Relaxed surfaces of Bi2FeCoO6 (R3)

Miller indices refer to the conventional cell with roughly a = 5.5 Å, c = 13.8 Å. A slab's termination, or an adsorbate's site, needn't be the most stable one. Unless it was free, the lattice is the bulk crystal's, which may come from another functional.

A (10-14) slab (16 Bi, 8 Co, 8 Fe and 48 O atoms, net moment 2 μB), relaxed in r2SCAN with the first 32 atoms held:
80
Lattice="9.4984 0 0 -3.1846 8.9555 0 0 0 25.525" pbc="T T F"
O 1.639 2.614 11.166
O 7.525 4.361 11.161
O 4.796 7.091 11.166
O 1.184 8.838 11.161
Co 3.025 1.259 11.3
Co 6.182 5.737 11.3
Fe -0.093 3.46 11.394
Fe 3.064 7.938 11.394
Bi 6.368 2.252 11.616
Bi 0.026 6.73 11.616
Bi 3.227 4.472 11.662
Bi -3.114 8.95 11.662
O 4.05 2.467 12.402
O -2.292 6.945 12.402
O 8.541 2.09 12.472
O 2.199 6.568 12.472
O 2.037 0.431 12.737
O 5.194 4.909 12.737
O 6.691 0.258 12.788
O 0.349 4.736 12.788
O 6.412 2.606 13.92
O 2.799 4.353 13.915
O 0.07 7.084 13.92
O 5.956 8.831 13.915
Co 7.798 1.251 14.053
Fe 4.68 3.453 14.148
Co 1.456 5.729 14.053
Fe -1.662 7.931 14.148
Bi 1.642 2.245 14.369
Bi -1.498 4.465 14.415
Bi 4.799 6.723 14.369
Bi 1.659 8.943 14.415
O 2.502 0.416 7.687
O 5.656 4.895 7.687
O 2.773 4.343 8.532
O 5.933 8.821 8.53
O 6.518 2.578 8.667
Fe 4.679 3.659 8.678
O 0.176 7.057 8.673
Fe -1.66 8.136 8.679
Bi 1.701 2.311 8.847
Bi 7.672 4.46 8.803
Bi 4.86 6.789 8.845
Bi 1.33 8.939 8.804
Co 7.813 1.23 8.891
Co 1.474 5.709 8.894
O 3.795 2.048 9.625
O -0.613 2.475 9.603
O 6.951 6.524 9.625
O 2.547 6.957 9.6
O 0.465 4.798 10.045
O 6.811 0.327 10.053
O 1.896 0.225 10.199
O 5.05 4.702 10.199
O 6.965 6.565 15.148
O 3.815 2.087 15.191
O -0.679 2.398 15.162
O 2.458 6.882 15.172
O 6.794 0.435 15.447
O 0.448 4.915 15.449
O 1.981 0.279 15.48
O 5.148 4.73 15.501
O 1.29 8.896 16.644
Co 3.059 1.19 16.715
O 7.643 4.364 16.652
Co 6.187 5.6 16.742
O 1.679 2.475 16.863
O 4.818 6.935 16.854
Fe -0.293 2.535 17.012
Fe 2.856 7.002 17.02
Bi 6.064 1.267 17.354
Bi -0.28 5.728 17.362
O 8.698 0.99 17.844
O 2.357 5.465 17.862
O 3.867 2.014 18.1
O 7.022 6.466 18.068
O 0.088 3.866 18.373
O 3.241 8.353 18.362
Bi 5.442 8.018 18.629
Bi 2.291 3.536 18.664
